Relaxed structures: R-3m NaInSe2(10-14) on P4/nmm PbClF(001)

1 cell of NaInSe2(10-14) on 2 of PbClF(001), with [1-210] along [100]; the film is strained by +2.7% and −1.4% in the plane and −0.2% along its normal. The learned potential PET-MAD placed the film on the substrate, for up to three pairs of terminations. DFT then relaxed up to 6 Å on each side of the interface, with the rest of the substrate held and the rest of the film rigid, and the same atoms of each slab alone.

The interface (12 Cl, 12 F, 8 In, 8 Na, 12 Pb and 16 Se atoms), relaxed in r2SCAN+rVV10:
68
Lattice="4.0876 0 0 0 8.1752 0 0 0 56" pbc="T T F"
Cl 2.05 0.005 6.82
Cl 2.05 4.093 6.82
Pb 4.081 2.035 7.905
Pb 4.081 6.123 7.905
F 0.001 0.006 9.402
F 2.046 2.047 9.398
F 0.001 4.093 9.402
F 2.046 6.135 9.398
Pb 2.044 0.002 10.883
Pb 2.044 4.089 10.883
Cl 0 2.044 11.951
Cl 0 6.131 11.951
Cl 2.044 0 14.092
Cl 2.044 4.088 14.092
Pb 0 2.044 15.137
Pb 0 6.131 15.137
F 0 0 16.618
F 2.044 2.044 16.618
F 0 4.088 16.618
F 2.044 6.131 16.618
Pb 2.044 0 18.1
Pb 2.044 4.088 18.1
Cl 0 2.044 19.145
Cl 0 6.131 19.145
Cl 2.044 0 21.286
Cl 2.044 4.088 21.286
Pb 4.086 2.064 22.33
Pb 4.084 6.109 22.34
F 2.045 2.024 23.816
F 4.087 4.087 23.838
F 2.041 6.15 23.821
F 4.085 8.174 23.805
Pb 2.042 0.012 25.231
Pb 2.042 4.075 25.386
Cl 4.085 2.012 26.294
Cl 4.085 6.165 26.28
Se 2.038 4.165 28.699
Na 4.08 1.933 28.967
Se 2.037 7.862 29.014
In 4.081 5.94 29.081
Na 2.037 3.819 31.718
Se 4.08 5.999 31.77
In 2.036 7.92 31.775
Se 4.08 1.635 31.888
Se 2.036 7.906 34.549
In 4.08 1.618 34.649
Na 4.08 5.707 34.651
Se 2.038 3.506 34.753
Se 4.08 1.616 37.41
In 2.036 3.503 37.51
Na 2.037 7.592 37.512
Se 4.082 5.391 37.614
Se 2.036 3.501 40.27
Na 4.08 1.302 40.373
In 4.08 5.387 40.371
Se 2.038 7.276 40.475
Se 4.08 5.386 43.131
Na 2.037 3.186 43.234
In 2.036 7.272 43.232
Se 4.082 0.985 43.336
Se 2.037 7.271 45.995
In 4.081 0.973 46.102
Se 2.037 2.9 46.052
Na 4.081 5.091 46.164
In 2.04 3.052 48.689
Se 4.078 1.099 48.845
Na 2.041 7.007 48.979
Se 4.086 4.766 49.187

The strained slab of R-3m NaInSe2(10-14) alone (8 In, 8 Na and 16 Se atoms), relaxed in r2SCAN+rVV10:
32
Lattice="4.0876 0 0 0 8.1752 0 0 0 33.6" pbc="T T F"
Se 2.037 4.169 6.551
Na 4.08 1.918 6.736
Se 2.035 7.821 6.878
In 4.08 5.877 7.046
Na 2.035 3.823 9.57
In 2.035 7.943 9.636
Se 4.079 1.648 9.728
Se 4.079 6.01 9.682
Se 2.034 7.93 12.41
In 4.079 1.642 12.51
Na 4.079 5.731 12.512
Se 2.036 3.53 12.614
Se 4.078 1.64 15.271
In 2.035 3.527 15.371
Na 2.035 7.616 15.373
Se 4.08 5.415 15.475
Se 2.034 3.525 18.132
Na 4.079 1.325 18.234
In 4.079 5.411 18.232
Se 2.036 7.3 18.336
Se 4.078 5.41 20.992
Na 2.035 3.21 21.095
In 2.035 7.296 21.093
Se 4.08 1.009 21.197
Se 2.036 2.924 23.914
Se 2.035 7.295 23.856
In 4.079 0.997 23.963
Na 4.079 5.115 24.025
In 2.038 3.076 26.55
Se 4.077 1.123 26.706
Na 2.039 7.031 26.84
Se 4.084 4.79 27.048
